Relaxed crystal structures

RbCuBr2 (Cmcm), relaxed in r2SCAN+rVV10:
{"group": "Cmcm", "cell": {"a": 4.219, "b": 14.919, "c": 7.424}, "sites": [["Rb", "4c", 0, 0.372, 0.25], ["Cu", "4c", 0, 0.1109, 0.25], ["Br", "4a", 0, 0, 0], ["Br", "4c", 0, 0.6921, 0.25]]}

Rb2CuBr5 (I4mm), relaxed in r2SCAN+rVV10:
{"group": "I4mm", "cell": {"a": 7.497, "c": 9.276}, "sites": [["Rb", "4b", 0, 0.5, 0], ["Cu", "2a", 0, 0, 0.218], ["Br", "2a", 0, 0, 0.931], ["Br", "8c", 0.2227, 0.2227, 0.2529]]}

RbCuBr2 (C2/c), relaxed in r2SCAN+rVV10:
{"group": "C2/c", "cell": {"a": 7.577, "b": 12.421, "c": 5.38, "beta": 110.42}, "sites": [["Rb", "4e", 0, 0.3565, 0.25], ["Cu", "4e", 0, 0.9954, 0.25], ["Br", "8f", 0.2101, 0.1155, 0.115]]}

Rb2CuBr5 (P4/mmm), relaxed in r2SCAN+rVV10:
{"group": "P4/mmm", "cell": {"a": 7.13, "c": 5.09}, "sites": [["Rb", "2e", 0, 0.5, 0.5], ["Cu", "1a", 0, 0, 0], ["Br", "1b", 0, 0, 0.5], ["Br", "4j", 0.2459, 0.2459, 0]]}
